Relaxed structures: P61 In2Se3(10-10) on P4mm BaTiO3(110)

1 cell of In2Se3(10-10) on 6 of BaTiO3(110), with [1-210] along [1-11]; the film is strained by +2.0% and −4.0% in the plane and +1.5% along its normal. The learned potential PET-MAD placed the film on the substrate, for up to three pairs of terminations. DFT then relaxed up to 6 Å on each side of the interface, with the rest of the substrate held and the rest of the film rigid, and the same atoms of each slab alone.

The interface (42 Ba, 48 In, 126 O, 72 Se and 42 Ti atoms), relaxed in r2SCAN+rVV10:
330
Lattice="4.0379 5.6231 0 -16.1516 11.2463 0 0 0 60.48" pbc="T T F"
O -6.102 7.019 7.755
O -2.065 7.019 7.755
O 1.973 7.019 7.755
O -14.178 12.642 7.755
O -10.14 12.642 7.755
O -6.103 12.642 7.755
Ba -4.04 5.618 8.776
Ba -0.002 5.618 8.776
Ba 4.036 5.618 8.776
Ba -12.116 11.241 8.776
Ba -8.078 11.241 8.776
Ba -4.04 11.241 8.776
O -4.111 2.929 8.938
O -0.074 2.929 8.938
O -12.187 8.552 8.938
O -8.149 8.552 8.938
O -4.111 8.552 8.938
O -12.187 14.175 8.938
Ti -1.979 2.592 9.019
Ti -10.055 8.215 9.019
Ti -6.017 8.215 9.019
Ti -1.979 8.215 9.019
Ti -14.093 13.838 9.019
Ti -10.055 13.838 9.019
O -6.12 4.353 10.262
O -2.082 4.353 10.262
O 1.956 4.353 10.262
O -14.195 9.976 10.262
O -10.158 9.976 10.262
O -6.12 9.976 10.262
O -2.053 1.456 10.426
O -10.129 7.079 10.426
O -6.091 7.079 10.426
O -2.053 7.079 10.426
O -14.167 12.703 10.426
O -10.129 12.703 10.426
Ti -5.972 5.542 11.732
Ti -1.935 5.542 11.732
Ti 2.103 5.542 11.732
O -4.129 5.612 11.729
O -0.091 5.612 11.729
O 3.947 5.612 11.729
Ti -14.048 11.165 11.732
O -12.204 11.236 11.729
Ti -10.01 11.165 11.732
O -8.167 11.236 11.729
Ti -5.972 11.165 11.732
O -4.129 11.236 11.729
Ba 0.016 2.79 11.775
Ba -8.06 8.413 11.775
Ba -4.022 8.413 11.775
Ba 0.016 8.413 11.775
Ba -12.097 14.036 11.775
Ba -8.06 14.036 11.775
O -2.063 4.217 13.157
O 1.974 4.217 13.157
O -6.101 7.029 13.157
O -2.063 7.029 13.157
O 1.974 7.029 13.157
O -10.139 9.841 13.157
O -6.101 9.84 13.157
O -2.064 9.841 13.157
O -14.177 12.652 13.157
O -10.139 12.652 13.157
O -6.101 12.652 13.157
O -10.139 15.464 13.157
Ti -1.951 2.812 14.563
O -0.085 2.812 14.563
Ba -8.063 5.623 14.563
Ba -4.025 5.623 14.563
Ba 0.013 5.623 14.563
Ti -10.026 8.435 14.563
O -8.161 8.435 14.563
Ti -5.988 8.435 14.563
O -4.123 8.435 14.563
Ti -1.951 8.435 14.563
O -0.085 8.435 14.563
Ba -16.139 11.246 14.563
Ba -12.101 11.246 14.563
Ba -8.063 11.246 14.563
Ti -14.064 14.058 14.563
O -12.198 14.058 14.563
Ti -10.026 14.058 14.563
O -8.161 14.058 14.563
O -2.063 4.217 15.969
O 1.974 4.217 15.969
O -6.101 7.029 15.969
O -2.063 7.029 15.969
O 1.974 7.029 15.969
O -10.139 9.841 15.969
O -6.101 9.84 15.969
O -2.064 9.841 15.969
O -14.177 12.652 15.969
O -10.139 12.652 15.969
O -6.101 12.652 15.969
O -10.139 15.464 15.969
Ba -4.025 2.812 17.375
Ba 0.013 2.812 17.375
Ti -5.989 5.623 17.375
O -4.123 5.623 17.375
Ti -1.951 5.623 17.375
O -0.085 5.623 17.375
Ti 2.087 5.623 17.375
O 3.953 5.623 17.375
Ba -12.101 8.435 17.375
Ba -8.063 8.435 17.375
Ba -4.025 8.435 17.375
Ti -14.064 11.246 17.375
O -12.198 11.246 17.375
Ti -10.026 11.246 17.375
O -8.161 11.246 17.375
Ti -5.989 11.246 17.375
O -4.123 11.246 17.375
Ba -12.101 14.058 17.375
O -2.063 4.217 18.781
O 1.974 4.217 18.781
O -6.101 7.029 18.781
O -2.063 7.029 18.781
O 1.974 7.029 18.781
O -10.139 9.841 18.781
O -6.101 9.84 18.781
O -2.064 9.841 18.781
O -14.177 12.652 18.781
O -10.139 12.652 18.781
O -6.101 12.652 18.781
O -10.139 15.464 18.781
Ti -1.951 2.812 20.186
O -0.085 2.812 20.186
Ba -8.063 5.623 20.186
Ba -4.025 5.623 20.186
Ba 0.013 5.623 20.186
Ti -10.026 8.435 20.186
O -8.161 8.435 20.186
Ti -5.988 8.435 20.186
O -4.123 8.435 20.186
Ti -1.951 8.435 20.186
O -0.085 8.435 20.186
Ba -16.139 11.246 20.186
Ba -12.101 11.246 20.186
Ba -8.063 11.246 20.186
Ti -14.064 14.058 20.186
O -12.198 14.058 20.186
Ti -10.026 14.058 20.186
O -8.161 14.058 20.186
O -14.191 12.693 21.522
O -2.083 1.516 21.593
O -2.074 4.302 21.578
O 1.958 4.268 21.621
O -6.089 7.036 21.617
O -2.08 7.08 21.609
O -10.132 9.785 21.599
O -6.083 9.813 21.629
O -2.046 9.853 21.646
O -10.133 12.623 21.556
O -6.088 12.608 21.588
O -10.156 15.438 21.605
Ti -1.917 5.625 22.91
Ba -3.974 2.814 22.965
Ba 0.055 2.777 22.971
Ti -5.944 5.61 23.004
O -4.113 5.658 23.029
O -0.115 5.677 22.988
O 3.927 5.65 23.038
Ba -8.081 8.457 22.967
Ba -4.009 8.467 22.977
O -12.203 11.223 22.996
Ti -10.049 11.243 23.024
O -8.164 11.223 23.006
Ti -5.992 11.24 22.962
O -4.13 11.248 23.031
Ba -12.131 14.048 23.017
Ba -8.127 14.065 22.97
Ti 2.101 5.564 23.098
Ti -14.071 11.188 23.091
O -14.159 12.731 24.244
O -2.021 4.26 24.337
O -6.124 12.649 24.328
O -10.169 12.697 24.289
O -6.071 7.048 24.436
O 1.908 4.328 24.469
O -6.079 4.374 24.544
O -2.023 7.041 24.459
O 1.907 7.023 24.505
O -10.18 9.934 24.464
O -14.268 9.987 24.486
O -6.102 9.963 24.544
Ti -10.088 8.306 25.608
Ti -5.918 8.409 25.642
O -8.25 8.468 25.639
O -8.196 14.098 25.637
O -0.116 2.704 25.738
O -4.07 2.936 25.722
Ti -1.946 2.986 25.654
Ti -1.885 8.402 25.663
O -4.071 8.562 25.714
Ti -10.048 13.81 25.838
Ba -8.026 5.737 25.946
Ba 0.032 5.656 25.915
Ti -14.124 13.699 25.872
O -12.245 14.053 25.879
Ba -12.088 11.165 26.021
Ba -8.079 11.195 25.993
Ba 3.909 5.478 26.069
Ba -3.885 5.754 26.053
O -14.211 12.269 26.821
O -10.088 12.479 26.918
O -1.941 4.272 27.023
O -10.363 7.24 27.072
O -2.002 7.603 27.3
O -6.254 7.733 27.274
Se 1.368 3.605 28.298
Se -13.195 9.463 28.485
Se 1.398 7.014 28.668
In -1.176 3.461 28.802
Se -5.069 5.219 28.891
In -10.969 8.117 28.915
In -0.876 8.275 28.95
Se -9.047 9.836 28.917
In -7.329 7.913 29.065
Se -4.842 11.388 29.063
Se -12.132 16.292 30.419
Se -11.79 12.421 30.536
In -13.724 14.22 30.604
Se -1.272 5.144 30.678
In -10.068 14.451 30.817
In -3.896 6.275 30.954
In -4.192 9.949 31.026
Se -7.948 12.581 31.031
Se -2.199 8.275 31.227
Se -5.99 8.076 31.273
Se 1.44 7.032 32.568
Se 1.093 2.704 32.795
In -1.633 3.78 32.847
Se -9.458 9.811 32.755
In 0.076 0.288 32.861
In -11.708 11.226 32.879
Se -8.119 5.994 33.023
In -10.383 7.383 32.992
Se -4.2 4.979 33.172
Se -13.816 9.817 33.244
Se -2.45 8.773 34.839
Se 3.031 4.701 34.984
In 0.974 6.343 35.014
Se -6.627 8.58 35.021
Se -10.919 12.491 34.988
In -3.091 6.312 35.076
Se -1.01 4.688 35.236
In -4.828 10.439 35.227
In -8.792 10.58 35.207
Se -6.954 12.387 35.429
Se -14.443 13.234 36.708
Se -9.683 15.117 36.92
Se -3.053 2.362 36.986
In -15.817 11.092 37.069
In -12.125 11.584 37.098
In -1.589 9.363 37.229
In -6.402 7.344 37.251
Se -4.172 5.923 37.415
Se -9.926 9.642 37.359
Se -3.95 10.979 37.617
Se -0.647 4.285 38.911
In 1.92 3.003 39.095
In 0.467 6.611 39.133
Se -7.45 12.599 39.103
Se 3.098 5.306 39.289
Se -2.068 7.945 39.349
Se -6.097 8.855 39.336
In -8.376 10.189 39.329
In -9.699 13.977 39.265
Se -11.838 12.591 39.485
Se -4.469 5.961 41.172
Se 1.012 1.889 41.317
In -1.045 3.531 41.347
Se -12.938 9.68 41.321
In -1.072 9.124 41.409
Se -4.608 11.392 41.353
In -10.811 7.769 41.54
Se 1.009 7.499 41.569
In -6.847 7.628 41.56
Se -8.973 9.576 41.762
Se -12.424 16.046 43.041
Se -1.034 5.173 43.318
Se -11.702 12.306 43.253
In -13.798 13.903 43.402
In -10.106 14.395 43.431
In -3.608 6.552 43.562
In -4.383 10.155 43.584
Se -2.153 8.735 43.748
Se -7.907 12.454 43.692
Se -5.969 8.168 43.95
Se 1.372 7.096 45.244
In -0.099 0.192 45.428
Se -9.469 9.787 45.435
In -1.552 3.799 45.466
Se 1.078 2.494 45.622
In -11.718 11.165 45.597
Se -4.087 5.134 45.682
Se -8.116 6.044 45.668
In -10.395 7.377 45.662
Se -13.857 9.779 45.818
Se 3.098 4.596 47.578
Se -2.475 8.775 47.622
Se -10.92 12.474 47.644
In 1.05 6.277 47.669
In -3.194 6.316 47.81
Se -6.67 8.598 47.756
In -8.771 10.581 47.844
Se -1.04 4.735 47.925
In -4.834 10.434 47.9
Se -6.942 12.416 48.107
Se -14.351 13.278 49.093
Se -9.616 14.946 49.3
In -15.644 11.133 49.513
In -12.107 11.38 49.683
Se -2.494 2.017 49.756
Se -4.34 5.925 50.117
In -6.504 7.532 50.109
In -1.934 9.476 50.09
Se -9.869 9.747 50.078
Se -4.085 11.092 50.328
In -0.02 6.358 51.322
In 2.152 3.018 51.483
In -8.108 10.793 51.655
In -10.26 14.096 51.712
Se -12.083 16.094 51.994
Se -1.861 7.911 52.085
Se -12.225 12.323 52.131
Se -6.465 8.98 52.234
Se 0.009 4.054 52.395
Se -8.128 13.076 52.728

The strained slab of P61 In2Se3(10-10) alone (48 In and 72 Se atoms), relaxed in r2SCAN+rVV10:
120
Lattice="4.0379 5.6231 0 -16.1516 11.2463 0 0 0 38.4" pbc="T T F"
Se 0.356 7.96 6.828
Se -8.49 9.116 7.073
Se 0.763 2.205 7.25
Se -4.364 6.399 7.331
Se -3.836 10.651 7.37
Se -12.798 9.392 7.473
In -5.394 3.982 7.83
In -1.514 3.104 7.858
In -6.79 7.409 7.954
In -10.62 8.331 8.165
Se -12.574 16.158 9.148
Se -1.142 5.136 9.4
Se -11.778 12.435 9.383
In -14.025 13.956 9.363
In -10.351 14.665 9.43
Se -7.024 11.901 9.652
In -3.49 6.694 9.808
In -4.566 10.178 9.849
Se -2.099 8.836 10.209
Se -5.981 8.091 10.341
Se 1.355 7.115 11.383
Se -9.526 9.831 11.536
In -0.132 0.227 11.577
In -1.56 3.836 11.627
Se 1.063 2.53 11.718
In -11.793 11.253 11.709
Se -4.067 5.158 11.844
Se -7.951 6.031 11.931
In -10.229 7.351 11.851
Se -13.872 9.754 11.89
Se -2.446 8.778 13.658
Se 3.035 4.706 13.803
In 0.978 6.348 13.833
Se -6.624 8.585 13.839
Se -10.916 12.497 13.807
In -3.088 6.318 13.895
In -4.824 10.445 14.046
In -8.789 10.586 14.026
Se -1.007 4.693 14.055
Se -6.95 12.393 14.248
Se -14.44 13.24 15.527
Se -9.68 15.123 15.739
Se -3.05 2.367 15.804
In -15.814 11.097 15.888
In -12.122 11.589 15.917
In -1.585 9.369 16.048
In -6.399 7.349 16.07
Se -4.168 5.928 16.234
Se -9.922 9.648 16.178
Se -3.946 10.985 16.436
Se -0.644 4.29 17.73
In 1.924 3.009 17.914
Se -7.447 12.604 17.922
In 0.471 6.616 17.952
Se 3.101 5.311 18.108
In -8.372 10.194 18.148
In -9.696 13.982 18.084
Se -2.064 7.951 18.168
Se -6.094 8.861 18.154
Se -11.834 12.596 18.304
Se -4.465 5.967 19.99
Se 1.016 1.895 20.136
Se -12.935 9.685 20.14
In -1.041 3.537 20.166
In -1.069 9.129 20.228
Se -4.605 11.397 20.172
Se 1.012 7.505 20.388
In -6.843 7.633 20.379
In -10.808 7.774 20.359
Se -8.969 9.581 20.581
Se -12.421 16.051 21.86
Se -1.031 5.179 22.137
Se -11.699 12.311 22.072
In -13.795 13.909 22.221
In -10.103 14.4 22.25
In -3.604 6.557 22.381
In -4.38 10.161 22.403
Se -7.903 12.459 22.511
Se -2.149 8.74 22.567
Se -5.965 8.173 22.769
Se 1.375 7.101 24.063
In -0.095 0.197 24.247
In -1.548 3.805 24.285
Se -9.466 9.793 24.254
Se 1.082 2.499 24.441
In -11.715 11.171 24.416
Se -4.083 5.139 24.501
Se -8.113 6.049 24.487
In -10.391 7.382 24.481
Se -13.853 9.785 24.637
Se 3.101 4.601 26.396
Se -2.471 8.781 26.441
In 1.054 6.282 26.488
Se -10.916 12.48 26.462
In -3.19 6.322 26.629
Se -6.666 8.603 26.575
Se -1.037 4.74 26.744
In -4.83 10.44 26.719
In -8.768 10.587 26.663
Se -6.938 12.422 26.926
Se -14.347 13.284 27.911
Se -9.612 14.951 28.119
In -15.64 11.139 28.332
In -12.103 11.386 28.502
Se -2.49 2.023 28.575
Se -4.336 5.93 28.936
In -6.501 7.537 28.927
In -1.93 9.481 28.909
Se -9.865 9.752 28.897
Se -4.082 11.097 29.147
In -0.017 6.364 30.141
In 2.156 3.023 30.302
In -8.105 10.799 30.474
In -10.257 14.102 30.531
Se -12.079 16.1 30.812
Se -1.858 7.917 30.904
Se -12.221 12.328 30.95
Se -6.462 8.985 31.053
Se 0.013 4.06 31.214
Se -8.124 13.081 31.547

The interface (42 Ba, 48 In, 126 O, 72 Se and 42 Ti atoms), relaxed in r2SCAN+rVV10:
330
Lattice="4.0379 5.6231 0 -16.1516 11.2463 0 0 0 60.48" pbc="T T F"
O -6.102 7.019 6.891
O -2.065 7.019 6.891
O 1.973 7.019 6.891
O -14.178 12.642 6.891
O -10.14 12.642 6.891
O -6.103 12.642 6.891
Ba -4.04 5.618 7.912
Ba -0.002 5.618 7.912
Ba 4.036 5.618 7.912
Ba -12.116 11.241 7.912
Ba -8.078 11.241 7.912
Ba -4.04 11.241 7.912
O -4.111 2.929 8.074
O -0.074 2.929 8.074
O -12.187 8.552 8.074
O -8.149 8.552 8.074
O -4.111 8.552 8.074
O -12.187 14.175 8.074
Ti -1.979 2.592 8.155
Ti -10.055 8.215 8.155
Ti -6.017 8.215 8.155
Ti -1.979 8.215 8.155
Ti -14.093 13.838 8.155
Ti -10.055 13.838 8.155
O -6.12 4.353 9.397
O -2.082 4.353 9.397
O 1.956 4.353 9.397
O -14.195 9.976 9.397
O -10.158 9.976 9.397
O -6.12 9.976 9.397
O -2.053 1.456 9.561
O -10.129 7.079 9.561
O -6.091 7.079 9.561
O -2.053 7.079 9.561
O -14.167 12.703 9.561
O -10.129 12.703 9.561
Ba 0.016 2.79 10.911
Ti -5.972 5.542 10.867
Ti -1.935 5.542 10.867
Ti 2.103 5.542 10.867
O -4.129 5.612 10.865
O -0.091 5.612 10.865
O 3.947 5.612 10.865
Ba -8.06 8.413 10.911
Ba -4.022 8.413 10.911
Ba 0.016 8.413 10.911
Ti -14.048 11.165 10.867
O -12.204 11.236 10.865
Ti -10.01 11.165 10.867
O -8.167 11.236 10.865
Ti -5.972 11.165 10.867
O -4.129 11.236 10.865
Ba -12.097 14.036 10.911
Ba -8.06 14.036 10.911
O -2.063 4.217 12.293
O 1.974 4.217 12.293
O -6.101 7.029 12.293
O -2.063 7.029 12.293
O 1.974 7.029 12.293
O -10.139 9.841 12.293
O -6.101 9.84 12.293
O -2.064 9.841 12.293
O -14.177 12.652 12.293
O -10.139 12.652 12.293
O -6.101 12.652 12.293
O -10.139 15.464 12.293
Ti -1.951 2.812 13.699
O -0.085 2.812 13.699
Ba -8.063 5.623 13.699
Ba -4.025 5.623 13.699
Ba 0.013 5.623 13.699
Ti -10.026 8.435 13.699
O -8.161 8.435 13.699
Ti -5.988 8.435 13.699
O -4.123 8.435 13.699
Ti -1.951 8.435 13.699
O -0.085 8.435 13.699
Ba -16.139 11.246 13.699
Ba -12.101 11.246 13.699
Ba -8.063 11.246 13.699
Ti -14.064 14.058 13.699
O -12.198 14.058 13.699
Ti -10.026 14.058 13.699
O -8.161 14.058 13.699
O -2.063 4.217 15.105
O 1.974 4.217 15.105
O -6.101 7.029 15.105
O -2.063 7.029 15.105
O 1.974 7.029 15.105
O -10.139 9.841 15.105
O -6.101 9.84 15.105
O -2.064 9.841 15.105
O -14.177 12.652 15.105
O -10.139 12.652 15.105
O -6.101 12.652 15.105
O -10.139 15.464 15.105
Ba -4.025 2.812 16.51
Ba 0.013 2.812 16.51
Ti -5.989 5.623 16.51
O -4.123 5.623 16.51
Ti -1.951 5.623 16.51
O -0.085 5.623 16.51
Ti 2.087 5.623 16.51
O 3.953 5.623 16.51
Ba -12.101 8.435 16.51
Ba -8.063 8.435 16.51
Ba -4.025 8.435 16.51
Ti -14.064 11.246 16.51
O -12.198 11.246 16.51
Ti -10.026 11.246 16.51
O -8.161 11.246 16.51
Ti -5.989 11.246 16.51
O -4.123 11.246 16.51
Ba -12.101 14.058 16.51
O -2.063 4.217 17.916
O 1.974 4.217 17.916
O -6.101 7.029 17.916
O -2.063 7.029 17.916
O 1.974 7.029 17.916
O -10.139 9.841 17.916
O -6.101 9.84 17.916
O -2.064 9.841 17.916
O -14.177 12.652 17.916
O -10.139 12.652 17.916
O -6.101 12.652 17.916
O -10.139 15.464 17.916
Ti -1.951 2.812 19.322
O -0.085 2.812 19.322
Ba -8.063 5.623 19.322
Ba -4.025 5.623 19.322
Ba 0.013 5.623 19.322
Ti -10.026 8.435 19.322
O -8.161 8.435 19.322
Ti -5.988 8.435 19.322
O -4.123 8.435 19.322
Ti -1.951 8.435 19.322
O -0.085 8.435 19.322
Ba -16.139 11.246 19.322
Ba -12.101 11.246 19.322
Ba -8.063 11.246 19.322
Ti -14.064 14.058 19.322
O -12.198 14.058 19.322
Ti -10.026 14.058 19.322
O -8.161 14.058 19.322
O -2.07 1.452 20.689
O -10.15 7.09 20.723
O -6.104 7.1 20.694
O -2.065 7.089 20.693
O -14.182 12.674 20.71
O -10.151 12.655 20.71
O -2.055 4.245 20.77
O 1.974 4.225 20.762
O -6.093 4.265 20.765
O -10.14 9.863 20.77
O -6.097 9.896 20.762
O -10.147 15.453 20.752
Ba -4.023 2.823 22.115
Ba 0.002 2.822 22.125
O -8.156 5.682 22.144
O -4.107 5.67 22.148
O 3.953 5.657 22.106
Ba -3.992 8.448 22.105
Ba -12.114 8.458 22.105
Ba -8.024 8.464 22.086
Ti -14.115 11.2 22.144
O -12.236 11.244 22.145
Ti -10.045 11.244 22.096
Ti -5.936 11.21 22.14
Ba -12.16 14.089 22.107
Ti -5.932 5.58 22.174
Ti -1.921 5.564 22.187
Ti 2.098 5.581 22.188
O -0.079 5.652 22.152
O -8.206 11.295 22.169
O -2.061 1.515 23.419
O -2.034 7.141 23.44
O -6.068 7.159 23.429
O -10.228 12.744 23.416
O -10.096 7.136 23.526
O -14.166 12.709 23.504
O -14.268 9.987 23.603
O -6.093 10.052 23.623
O -6.085 4.43 23.652
O -2.072 4.409 23.657
O 1.958 4.414 23.65
O -10.172 10.019 23.7
Ti -5.944 8.29 24.848
Ti -9.944 8.422 24.783
Ti -10.147 13.934 24.772
O -8.31 14.139 24.779
Ti -1.991 2.607 24.856
O -4.082 2.934 24.942
O -0.082 2.939 24.924
Ti -1.979 8.245 24.871
O -8.107 8.604 24.878
O -4.052 8.585 24.89
Ti -14.109 13.932 24.856
O -12.193 14.256 24.916
Ba -12.221 11.257 25.012
Ba -8.043 11.386 24.985
Ba -8.036 5.707 25.084
Ba -4.038 5.629 25.269
Ba -0.01 5.641 25.262
Ba -16.071 11.306 25.543
O -2.055 7.028 26.107
O 2.004 7.003 26.101
O -6.063 7.099 26.093
O -10.285 12.566 26.062
O -14.151 12.877 26.235
O -10.242 7.482 26.305
Se -13.213 9.566 27.587
In -10.11 12.864 28.102
Se -8.296 11.033 28.214
Se -4.414 10.812 28.256
In -6.16 12.644 28.348
Se -0.102 4.455 29.584
Se -15.678 11.533 29.775
Se -4.659 4.306 29.878
In -13.104 10.548 29.938
Se -11.974 12.904 29.866
Se -6.095 8.265 29.986
In 1.573 2.633 30.059
In -6.736 5.733 30.09
Se -10.62 8.637 30.275
In -8.27 9.596 30.448
Se 1.201 7.463 31.926
Se -9.676 14.736 32.037
In 0.317 5.058 32.099
Se -2.979 7.172 32.074
Se -7.426 11.236 32.16
In -11.896 16.204 32.199
In -5.078 9.006 32.328
In -1.194 9.142 32.251
Se 2.319 3.291 32.507
Se -7.505 5.37 32.542
Se -10.935 11.904 33.802
Se -10.213 8.164 34.014
Se 0.455 1.031 34.08
In -12.309 9.761 34.163
In -8.617 10.253 34.192
In -2.119 2.41 34.323
In -2.894 6.013 34.346
Se -0.664 4.593 34.51
Se -6.418 8.312 34.454
Se -4.48 4.026 34.711
Se -13.29 14.2 36.005
Se -7.98 5.645 36.197
In -10.723 12.919 36.189
In -12.176 16.527 36.227
Se 1.44 6.615 36.444
Se -2.589 7.525 36.43
In -4.867 8.858 36.423
Se -13.584 9.598 36.383
In -6.191 12.646 36.359
Se -8.33 11.26 36.58
Se -0.961 4.631 38.266
Se -5.138 4.438 38.448
Se -9.43 8.349 38.415
Se -11.631 11.805 38.411
In -13.688 13.447 38.442
In -1.602 2.17 38.504
In -7.303 6.438 38.635
In -3.339 6.297 38.655
Se -15.673 11.792 38.663
Se -5.465 8.245 38.857
Se -12.954 9.092 40.135
Se -8.194 10.975 40.347
Se 2.474 3.843 40.413
In -10.636 7.441 40.525
In -10.29 12.573 40.496
In -0.1 5.221 40.656
In -0.875 8.825 40.679
Se 1.355 7.404 40.842
Se -4.399 11.123 40.787
Se -2.461 6.837 41.044
Se -15.309 11.389 42.338
Se -5.961 8.457 42.53
In -12.742 10.107 42.522
In -14.195 13.715 42.56
In -8.21 9.835 42.692
Se -11.565 12.41 42.716
Se -0.579 3.803 42.776
Se -4.608 4.713 42.763
In -6.886 6.046 42.756
Se -10.349 8.449 42.913
Se 1.058 7.442 44.599
Se -7.411 11.161 44.748
Se -9.612 14.616 44.744
In 0.417 4.982 44.837
Se -3.119 7.249 44.781
In -11.669 16.259 44.775
In -1.32 9.109 44.988
In -5.284 9.25 44.968
Se -13.654 14.604 44.996
Se -7.483 5.434 45.19
Se -10.935 11.904 46.468
Se 0.455 1.031 46.746
Se -10.213 8.164 46.68
In -12.309 9.761 46.829
In -8.617 10.253 46.858
In -2.119 2.41 46.989
In -2.894 6.013 47.012
Se -6.418 8.312 47.12
Se -0.664 4.593 47.175
Se -4.48 4.026 47.377
Se -7.972 5.8 48.692
Se -13.382 14.208 48.726
In -11.977 16.353 48.811
In -10.878 12.796 48.941
Se 1.358 6.556 49.018
In -4.841 9.038 49.018
Se -13.557 9.456 49.029
Se -2.662 7.539 49.111
In -6.323 12.711 49.055
Se -8.304 11.113 49.263
Se -1.245 4.597 50.528
In -1.424 2.071 50.896
In -7.573 7.071 50.946
In -3.537 6.169 51.205
Se -15.611 11.712 51.216
In -13.538 13.426 51.237
Se -11.383 12.075 51.336
Se -5.662 4.665 51.379
Se -9.813 8.074 51.379
Se -5.408 8.35 51.481
In 0.09 5.062 52.694
In -0.882 8.374 52.748
Se 1.391 7.399 53.249
Se 1.867 3.454 53.399
Se -2.315 6.433 53.574

The strained slab of P61 In2Se3(10-10) alone (48 In and 72 Se atoms), relaxed in r2SCAN+rVV10:
120
Lattice="4.0379 5.6231 0 -16.1516 11.2463 0 0 0 40.32" pbc="T T F"
Se -12.5 9.12 7.184
Se -8.309 6.261 7.345
Se -8.181 10.961 7.501
In -9.875 12.769 7.989
In -10.447 7.333 8.068
Se -15.349 11.345 9.247
Se -11.953 12.858 9.319
Se -0.426 4.315 9.398
Se -4.858 4.374 9.398
In -6.869 5.926 9.493
Se -5.88 8.433 9.537
In -12.66 10.354 9.56
In 1.286 2.554 9.803
In -8.067 9.727 9.87
Se -10.409 8.746 10.237
Se 1.213 7.519 11.48
Se -9.632 14.68 11.63
In 0.343 5.136 11.719
Se -2.988 7.287 11.691
Se -7.418 11.319 11.727
In -11.79 16.218 11.723
In -5.327 3.722 11.815
In -5.049 9.122 11.936
Se -7.548 5.568 12.008
Se 2.384 3.339 12.051
Se -10.928 11.935 13.367
Se 0.462 1.063 13.645
Se -10.206 8.195 13.579
In -12.302 9.793 13.728
In -8.61 10.285 13.757
In -2.112 2.441 13.888
In -2.887 6.045 13.91
Se -6.411 8.343 14.018
Se -0.657 4.624 14.074
Se -4.473 4.057 14.276
Se -13.284 14.232 15.57
Se -7.973 5.677 15.762
In -10.716 12.951 15.754
In -12.169 16.558 15.792
Se -13.577 9.63 15.948
In -6.184 12.678 15.924
Se 1.447 6.646 16.008
Se -2.582 7.556 15.994
In -4.861 8.89 15.988
Se -8.323 11.292 16.144
Se -0.954 4.662 17.83
Se -5.131 4.47 18.012
Se -9.423 8.381 17.98
Se -11.624 11.836 17.976
In -13.681 13.479 18.006
In -1.595 2.202 18.068
In -3.332 6.329 18.219
In -7.296 6.47 18.199
Se -15.666 11.824 18.228
Se -5.458 8.277 18.421
Se -12.947 9.124 19.7
Se -8.187 11.007 19.912
Se 2.481 3.875 19.977
In -10.629 7.473 20.09
In -10.283 12.604 20.061
In -0.093 5.253 20.221
In -0.868 8.856 20.243
Se 1.362 7.436 20.407
Se -4.392 11.155 20.351
Se -2.454 6.869 20.609
Se -15.303 11.42 21.903
Se -5.954 8.488 22.094
In -12.735 10.139 22.087
In -14.188 13.747 22.125
Se -0.572 3.835 22.341
Se -4.601 4.745 22.327
In -6.88 6.078 22.321
In -8.203 9.867 22.256
Se -11.558 12.441 22.281
Se -10.342 8.48 22.477
Se 1.065 7.474 24.163
Se -3.112 7.281 24.345
Se -7.404 11.192 24.312
Se -9.605 14.648 24.309
In -11.662 16.29 24.339
In 0.424 5.013 24.401
In -5.277 9.281 24.532
In -1.313 9.14 24.552
Se -13.647 14.635 24.561
Se -7.477 5.465 24.754
Se -10.928 11.935 26.033
Se -10.206 8.195 26.245
Se 0.462 1.063 26.31
In -12.302 9.793 26.394
In -8.61 10.285 26.423
In -2.112 2.441 26.554
In -2.887 6.045 26.576
Se -0.657 4.624 26.74
Se -6.411 8.343 26.684
Se -4.473 4.057 26.942
Se -7.965 5.832 28.256
Se -13.375 14.239 28.291
In -11.97 16.385 28.376
In -10.871 12.827 28.506
Se 1.365 6.588 28.583
In -4.834 9.07 28.582
Se -13.55 9.488 28.593
In -6.316 12.742 28.62
Se -2.655 7.571 28.676
Se -8.297 11.145 28.827
Se -1.238 4.629 30.092
In -1.417 2.103 30.461
In -7.566 7.103 30.511
In -3.53 6.2 30.77
Se -15.604 11.744 30.781
In -13.531 13.458 30.801
Se -5.655 4.696 30.944
Se -9.806 8.106 30.944
Se -11.376 12.107 30.9
Se -5.401 8.381 31.046
In 0.097 5.093 32.259
In -0.875 8.406 32.312
Se 1.397 7.43 32.813
Se 1.874 3.486 32.964
Se -2.308 6.465 33.139
